Relaxed structures from a DFT study of an O vacancy near the interface of HfO2/SiO2 on Si(001)

They can include metastable forms and reference structures, such as a clean host or a free molecule. Learned potentials proposed many of the starting structures, and made any amorphous part.

A periodic cell (H8Hf66O259Si244, charge +2), relaxed in HSE06:
577
Lattice="10.8885 10.8885 0 -10.8885 10.8885 0 1.0762 -0.3654 37.9438" pbc="T T T"
O -2.651 7.989 0.233
O 2.859 13.516 0.16
O -8.007 13.558 0.171
O -2.589 18.947 0.21
Si -1.427 9.049 0.317
Si 3.874 9.059 0.28
Si 4.011 14.664 0.324
Si -1.44 20.094 0.297
Si 1.805 6.733 0.41
Si 1.586 12.53 0.409
Si -6.807 14.655 0.363
Si 1.991 17.876 0.393
Si 1.611 1.694 0.473
Si -6.804 9.327 0.469
Si -3.695 17.789 0.487
Si -3.829 6.931 0.592
Si -3.353 12.592 0.599
Si 7.446 12.565 0.628
Si -1.709 14.381 0.633
Si -1.806 3.468 0.715
Si 2.756 10.747 1.525
Si 0.18 7.952 1.638
Si 0.225 18.964 1.564
Si 5.534 8.07 1.667
Si -2.394 10.783 1.705
Si -8.082 10.877 1.654
Si -5.194 13.556 1.702
Si 5.614 13.552 1.692
Si 2.996 16.274 1.737
Si -2.696 5.299 1.837
Si 3.009 5.329 1.783
Si 8.438 10.803 1.755
Si -2.59 16.199 1.796
Si 0.064 2.683 1.884
Si -5.32 8.165 1.859
Si 0.1 13.56 1.861
Si 4.2 12.101 2.93
Si 1.484 9.409 2.999
Si -9.393 9.465 3.019
Si 6.938 9.461 3.008
Si -6.632 12.189 3.013
Si -1.126 17.606 3
Si 1.522 4.052 3.119
Si -1.197 6.658 3.063
Si 4.309 6.716 3.138
Si -3.862 9.515 3.091
Si 1.534 14.965 3.078
Si -1.144 1.203 3.216
Si -6.602 6.72 3.175
Si -1.116 12.086 3.186
Si -3.964 14.922 3.17
Si 6.849 14.885 3.199
Si 2.891 13.507 4.35
Si -2.545 18.966 4.345
Si -8.021 8.122 4.415
Si -2.53 8.081 4.414
Si 2.882 8.103 4.396
Si -5.274 10.85 4.419
Si 5.576 10.814 4.372
Si -7.986 13.535 4.412
Si -2.548 13.512 4.437
Si 0.185 16.299 4.445
Si 0.167 5.385 4.478
Si 0.227 10.737 4.496
Si -10.667 10.756 4.515
Si 8.312 13.512 4.456
Si -5.269 16.27 4.538
Si 5.59 16.267 4.568
Si -1.196 3.996 5.803
Si 4.225 4.008 5.813
Si -3.879 6.749 5.829
Si 1.53 6.765 5.787
Si -1.181 9.416 5.81
Si -6.629 9.468 5.776
Si 4.249 9.459 5.77
Si -9.314 12.173 5.81
Si -3.925 12.194 5.795
Si 1.573 12.169 5.783
Si 6.933 12.158 5.77
Si -1.177 14.901 5.775
Si 4.2 14.861 5.797
Si -3.863 17.643 5.804
Si 1.525 17.658 5.792
Si -1.21 20.302 5.78
Si 0.186 2.647 7.15
Si 2.882 5.402 7.139
Si 5.634 8.115 7.138
Si -2.549 10.818 7.119
Si 8.324 10.808 7.107
Si 0.19 13.539 7.129
Si 5.603 13.535 7.134
Si -5.273 13.555 7.149
Si 2.873 16.275 7.128
Si -2.528 5.373 7.179
Si -5.261 8.117 7.153
Si 0.182 8.086 7.175
Si -7.961 10.831 7.174
Si 2.924 10.832 7.163
Si -2.521 16.263 7.161
Si 0.158 18.975 7.16
Si 1.534 4.047 8.493
Si -1.173 6.739 8.541
Si 4.266 6.743 8.49
Si -3.888 9.482 8.502
Si 1.545 9.462 8.5
Si 6.996 9.476 8.501
Si -6.598 12.203 8.525
Si -1.197 12.185 8.475
Si 4.284 12.196 8.524
Si 9.68 12.172 8.473
Si -3.913 14.909 8.5
Si 1.529 14.931 8.491
Si 6.964 14.894 8.494
Si -1.178 17.626 8.537
Si 4.257 17.618 8.485
Si 1.533 20.344 8.491
Si 2.933 2.724 9.836
Si 0.147 10.809 9.825
Si 11.03 10.801 9.823
Si 8.321 13.53 9.848
Si 2.93 13.611 9.834
Si 2.92 19.001 9.847
Si 0.189 5.382 9.885
Si 5.626 5.388 9.859
Si -2.544 8.12 9.876
Si 2.932 8.122 9.855
Si 8.34 8.115 9.877
Si -5.216 10.853 9.869
Si 5.671 10.85 9.867
Si -2.562 13.536 9.851
Si 0.184 16.268 9.883
Si 5.621 16.268 9.854
Si 1.538 1.317 11.059
Si 1.539 12.208 11.068
Si -1.228 4.025 11.183
Si -3.928 6.76 11.204
Si 1.565 6.768 11.212
Si 6.961 6.762 11.216
Si -6.562 9.473 11.182
Si 4.332 9.479 11.194
Si -1.229 14.917 11.191
Si 1.56 17.651 11.212
Si 4.296 4.05 11.265
Si -1.204 9.485 11.258
Si 9.682 9.479 11.259
Si -3.882 12.192 11.282
Si 7.004 12.188 11.281
Si 4.292 14.936 11.265
Si 0.156 2.601 12.414
Si -7.942 10.918 12.389
Si 2.95 10.923 12.397
Si 0.155 13.491 12.421
Si -2.569 5.417 12.552
Si 2.952 5.472 12.595
Si -5.229 8.131 12.617
Si 0.206 8.13 12.568
Si 5.663 8.135 12.626
Si -5.227 13.57 12.65
Si 5.659 13.568 12.647
Si -2.571 16.303 12.565
Si 2.949 16.357 12.596
Si 0.203 19.013 12.571
Si -2.573 10.802 12.689
Si 8.315 10.8 12.689
Si 1.514 3.997 13.678
Si -9.241 9.56 13.739
Si 1.648 9.562 13.742
Si 1.512 14.885 13.687
Si -1.177 6.775 13.905
Si -6.628 12.154 13.909
Si -1.119 12.167 13.918
Si 4.262 12.158 13.918
Si 9.772 12.167 13.911
Si -1.177 17.661 13.914
Si 4.232 6.885 14.039
Si -3.897 14.97 14.016
Si 6.994 14.974 14.001
Si 4.233 17.77 14.037
Si -3.903 9.433 14.131
Si 6.988 9.436 14.139
Si 2.611 2.486 15.041
Si 0.036 5.144 15.032
Si 2.61 13.374 15.049
Si 0.032 16.029 15.043
Si -2.172 2.942 15.149
Si 0.553 0.157 15.153
Si -7.621 8.741 15.207
Si 3.267 8.743 15.212
Si -5.804 10.361 15.213
Si 5.086 10.363 15.22
Si 0.551 11.046 15.155
Si -2.175 13.823 15.167
Si -5.043 5.736 15.291
Si 5.843 5.742 15.296
Si -2.659 7.809 15.442
Si 8.231 7.811 15.45
O 1.553 1.369 15.589
O -1.057 4.052 15.639
O 1.552 12.256 15.594
O -1.06 14.936 15.65
O -3.83 6.723 15.754
O 7.059 6.726 15.759
H 0.826 5.769 16.115
H 0.821 16.654 16.126
O 3.047 3.318 16.369
O 3.043 14.204 16.379
O -2.721 13.067 16.509
O 8.161 13.08 16.488
O 0.315 10.234 16.563
H -5.521 10.788 16.613
H 5.366 10.789 16.62
O 0.319 21.124 16.562
O 5.099 5.403 16.706
O 2.499 8.646 16.692
O 5.111 16.27 16.701
O 2.501 19.532 16.687
O -1.982 8.083 16.926
O -1.982 18.974 16.934
Si 1.291 9.356 17.53
Si 1.296 20.244 17.528
Si 2.592 3.38 17.916
Si 2.59 14.271 17.926
O 6.487 14.448 17.91
O -4.397 14.47 17.884
O -0.85 5.92 17.963
Si -3.023 13.626 17.99
Si 7.872 13.618 17.977
O -0.852 16.812 17.976
O 1.076 3.986 18.057
Si 5.308 4.654 18.106
O 1.075 14.878 18.065
Si 5.313 15.534 18.11
Si -1.097 7.507 18.165
O 0.339 8.243 18.214
Si -1.094 18.4 18.172
O 0.343 19.133 18.215
O -1.655 3.483 18.473
O -8.215 12.783 18.523
O 2.667 12.787 18.536
O -1.658 14.374 18.483
O 3.828 4.195 18.61
Si -0.379 4.504 18.609
O 3.828 15.086 18.615
Si -0.38 15.394 18.619
O -8.923 10.257 18.697
O 1.958 10.259 18.7
O 7.485 12.393 18.929
O -3.44 12.432 18.97
O -4.959 5.587 19.28
O 5.921 5.586 19.286
Si -8.82 11.663 19.491
Si 2.059 11.662 19.498
O -1.863 7.751 19.609
O -1.856 18.654 19.617
O 0.571 1.299 19.864
O 0.563 12.186 19.876
O -4.222 10.12 19.972
O 6.69 10.103 19.954
O -0.168 4.76 20.184
Si -3.356 11.478 20.246
Si 7.552 11.464 20.221
O -0.168 15.645 20.194
O -1.765 11.184 20.441
O 9.139 11.177 20.453
Si -4.509 5.23 20.79
O -7.956 11.529 20.848
Si -4.517 16.108 20.794
O 2.922 11.521 20.855
Si -0.483 1.074 21.036
Si -0.5 11.96 21.038
O -3.062 4.597 21.094
O -3.069 15.477 21.093
Si -1.668 8.023 21.194
Si -1.677 18.91 21.207
Hf -4.882 8.84 21.285
Hf 6.01 8.83 21.263
O -5.605 15.081 21.45
O 5.286 15.094 21.444
O -4.521 6.703 21.49
O 6.358 6.692 21.497
O -0.512 8.992 21.576
O -3.806 12.144 21.639
O 7.078 12.155 21.595
O -0.535 19.884 21.62
O 3.269 5.815 21.68
O 3.261 16.708 21.676
Hf -1.162 4.511 21.792
Hf -1.172 15.395 21.796
O -0.84 2.459 21.88
O -6.73 8.295 21.883
O 4.168 8.289 21.919
O -0.857 13.343 21.886
O -3.019 8.586 22.012
O 7.852 8.58 22.016
O -1.535 6.624 22.073
O 1.57 7.756 22.148
O -1.554 17.503 22.067
O 2.846 3.213 22.177
Si 3.896 4.421 22.204
O 2.846 14.105 22.172
Si 3.895 15.315 22.194
O 1.566 18.654 22.151
O 0.186 0.339 22.322
O 0.151 11.218 22.328
Si 3.027 7.24 22.378
Si 3.027 18.14 22.366
O 5.44 10.307 22.539
O -5.447 10.306 22.575
Hf -7.755 11.991 22.748
Hf 3.131 11.99 22.753
O 0.394 4.854 23.138
Hf 0.708 9.298 23.099
O 0.386 15.747 23.133
Hf 0.711 20.19 23.116
Hf -3.301 6.686 23.293
O -8.277 10.028 23.282
O 2.601 10.021 23.273
Hf -3.311 17.554 23.298
Hf -4.305 11.796 23.518
Hf 6.583 11.809 23.469
O 4.9 12.897 23.533
O -5.999 12.877 23.564
O 1.599 1.885 23.731
O 1.582 12.772 23.71
O -4.411 5.071 23.833
O -4.421 15.939 23.843
Hf -0.436 1.616 23.926
O 3.852 4.647 23.864
O -2.026 4.93 23.94
Hf -0.452 12.495 23.931
O 3.853 15.539 23.854
O -2.033 15.809 23.946
O -4.998 7.667 24.027
O -2.479 12.938 24.01
O 8.418 12.939 23.985
O 3.358 18.16 24.041
O 3.354 7.26 24.051
O 5.892 7.65 24.051
Hf 4.466 9.241 24.082
Hf -6.431 9.256 24.114
Hf 1.848 3.895 24.176
Hf 1.843 14.782 24.156
O 0.578 7.909 24.642
Hf -0.45 6.115 24.677
O -0.249 10.681 24.734
O 10.663 10.693 24.727
Hf -0.453 16.987 24.693
O -2.155 18.387 24.748
O 0.576 18.793 24.656
O -2.169 7.512 24.761
O 6.232 10.231 24.847
O -4.67 10.221 24.902
Hf 5.052 5.976 25.002
O 3.719 11.313 25.028
Hf -3.376 14.559 25.024
Hf 7.519 14.566 24.999
Hf 5.047 16.88 24.978
O -7.172 11.292 25.083
O 0.127 3.126 25.266
O 0.117 14.018 25.252
O 1.374 5.564 25.437
O 1.381 16.443 25.432
O -4.315 12.638 25.527
O 6.583 12.639 25.497
Hf -6.351 13.147 25.691
Hf 4.543 13.176 25.656
O 2.716 3.088 25.913
O 2.714 13.964 25.881
O 5.601 14.976 25.947
Hf 2.159 7.398 25.988
O -7.169 8.839 26.017
O 3.716 8.855 25.993
O -5.298 14.963 25.976
Hf 2.161 18.279 25.989
O 6.714 6.334 26.338
O -4.196 6.378 26.341
O 3.755 6.109 26.52
O -2.282 9.843 26.511
O 8.642 9.85 26.484
O 3.761 16.987 26.498
O -1.084 6.093 26.569
O -1.093 16.953 26.581
Hf 8.335 7.642 26.733
Hf -2.588 7.677 26.749
Hf 6.882 10.762 26.668
O 1.295 9.202 26.849
Hf -0.355 10.493 26.776
Hf 10.559 10.504 26.771
Hf 3.03 10.572 26.837
Hf -4.061 10.734 26.754
O 1.45 11.74 26.847
O 1.48 0.853 26.887
O -2.894 3.845 26.9
Hf -7.843 10.541 26.906
O -2.893 14.706 26.928
O 1.306 20.092 26.865
O -0.941 1.53 27.05
O -0.951 12.409 27.063
Hf 0.942 13.68 27.138
Hf 0.958 2.788 27.16
O 4.68 11.907 27.319
O -6.186 11.881 27.359
O 6.518 8.927 27.458
O -4.384 8.933 27.601
Hf -4.366 5.027 27.89
Hf -4.358 15.871 27.91
O -0.882 8.037 27.974
O 1.939 17.866 28.047
O -0.888 18.899 27.985
O 1.923 6.969 28.055
O -0.5 4.003 28.223
O -3.621 12.101 28.2
O 7.25 12.12 28.151
O -0.49 14.875 28.207
O 2.242 3.895 28.342
O 2.248 14.771 28.3
Hf -2.013 2.581 28.352
Hf -2.003 13.458 28.387
Hf 3.399 5.562 28.49
O -2.814 6.237 28.539
O -5.977 14.684 28.549
O 4.915 14.69 28.5
Hf 3.392 16.459 28.475
O -2.841 17.141 28.545
Hf -0.879 5.972 28.649
Hf -0.908 16.833 28.725
O 5.239 6.51 28.829
O 2.776 9.814 28.811
O -5.67 6.522 28.854
O -8.072 9.776 28.874
O -0.236 10.394 28.888
O 10.642 10.398 28.863
Hf 0.86 8.592 28.96
Hf 0.857 19.479 28.962
Hf 5.823 8.453 29.243
Hf -5.282 12.83 29.231
Hf 5.598 12.871 29.161
O 0.942 1.975 29.379
Hf -5.147 8.462 29.423
O 0.961 12.832 29.388
O -3.57 14.414 29.435
O 7.304 14.444 29.395
O 5.383 10.552 29.625
O -5.513 10.603 29.692
O -7.16 12.493 29.928
O 3.73 12.49 29.867
O 0.162 7.024 30.108
O 0.178 17.928 30.104
Hf 2.383 3.079 30.213
O 9.249 12.798 30.23
Hf 2.376 13.99 30.18
O 7.407 8.385 30.279
O -1.586 12.812 30.279
O 2.875 5.27 30.402
O -3.532 8.267 30.392
Hf 3.56 10.508 30.434
O 2.872 16.118 30.356
Hf 0.003 0.576 30.551
Hf -7.337 10.47 30.555
Hf 0.034 11.446 30.575
O 4.365 8.503 30.721
O -1.322 15.596 30.777
O 1.022 9.4 30.889
O 0.984 20.342 30.871
O -1.308 4.589 30.996
O -6.472 8.644 30.988
O 5.884 13.406 31.239
O -4.965 13.378 31.29
Hf -2.908 14.178 31.413
Hf 7.918 14.215 31.362
O 1.94 0.956 31.609
O 2.018 11.741 31.616
O 1.108 14.658 31.671
O 1.179 3.725 31.764
Si 7.762 8.553 31.84
O 3.666 3.564 32.016
Si -3.164 8.465 31.95
O 3.569 14.384 32.008
Si -0.264 15.462 31.98
Si -0.19 4.502 32.129
O -3.844 4.98 32.114
Hf 0.29 7.907 32.124
O 9.195 7.975 32.142
O -3.836 15.864 32.073
Hf 0.307 18.858 32.139
O -1.681 7.938 32.189
O -3.391 10.014 32.323
O 7.473 10.086 32.253
O -0.943 10.974 32.274
O 9.913 11.033 32.256
O 2.397 18.23 32.292
O 2.522 7.335 32.391
Hf 2.568 16.19 32.446
Hf 2.634 5.306 32.466
Si -5.991 13.575 32.542
Si 4.859 13.578 32.503
O 0.496 5.881 32.617
O 6.541 7.679 32.617
Hf 4.274 8.095 32.586
O 0.38 16.799 32.597
O 3.385 9.895 32.731
O -2.965 12.645 32.654
O 7.956 12.745 32.683
O -4.342 7.646 32.793
O -7.753 9.994 32.854
Si -2.409 11.167 32.927
Si 8.455 11.229 32.91
O 4.294 12.107 32.899
O -6.684 12.158 32.948
O 4.68 16.965 32.877
Hf -6.866 8.103 33.025
Si 2.827 11.412 33.002
Si -8.202 11.543 33.034
Si -4.574 6.008 33.088
Si 6.448 6.033 33.086
O 4.784 6.12 33.066
O -1.051 14.54 33.093
O -0.818 3.691 33.397
O -5.38 14.269 33.891
O 5.432 14.283 33.855
O 0.306 19.672 33.951
O 0.361 8.392 34.055
O 1.799 1.214 34.264
O 1.973 11.663 34.308
O 2.47 16.14 34.403
O 2.584 5.128 34.462
O 7.263 5.964 34.473
O -2.53 10.967 34.545
O 8.275 10.953 34.514
O -3.932 5.852 34.575
Si -0.822 14.355 34.749
O 3.446 18.541 34.866
Si -0.889 3.55 35
O 0.703 13.795 35.075
O -1.805 7.373 35.269
O -1.991 13.399 35.278
O 3.555 13.381 35.345
O -1.205 15.823 35.292
O -1.589 18.385 35.257
O 3.63 2.593 35.427
Si -0.226 7.785 35.41
O 9.189 13.148 35.413
Si -5.625 13.727 35.424
Si 5.172 13.714 35.381
Si -0.102 19.065 35.382
O 0.895 3.518 35.499
O -4.573 12.489 35.505
O 6.371 12.587 35.467
Si 2.011 12.835 35.45
Si -2.342 16.979 35.481
Si 2.467 17.362 35.457
Si 2.11 2.118 35.568
O -1.656 4.812 35.572
Si -2.704 6.067 35.604
Si -2.967 12.133 35.568
Si 7.929 12.092 35.598
Si 1.65 5.219 35.725
O 0.528 6.338 35.689
O 0.967 17.908 35.715
O 0.055 8.797 36.659
O -5.351 14.669 36.718
O 5.432 14.66 36.676
O -0.075 20.101 36.657
O 1.901 1.297 36.918
O 1.876 12.111 36.886
O 2.855 16.755 36.91
O -3.01 16.855 36.946
H 5.548 9.229 36.967
O 2.376 5.312 37.146
O -3.346 6.098 37.078
O -2.673 11.641 37.059
O 8.109 11.573 37.099
H -5.054 9.526 37.213
H -0.173 14.418 37.232
H -0.321 3.533 37.315
O 3.873 7.522 37.712
O -6.8 7.828 37.928
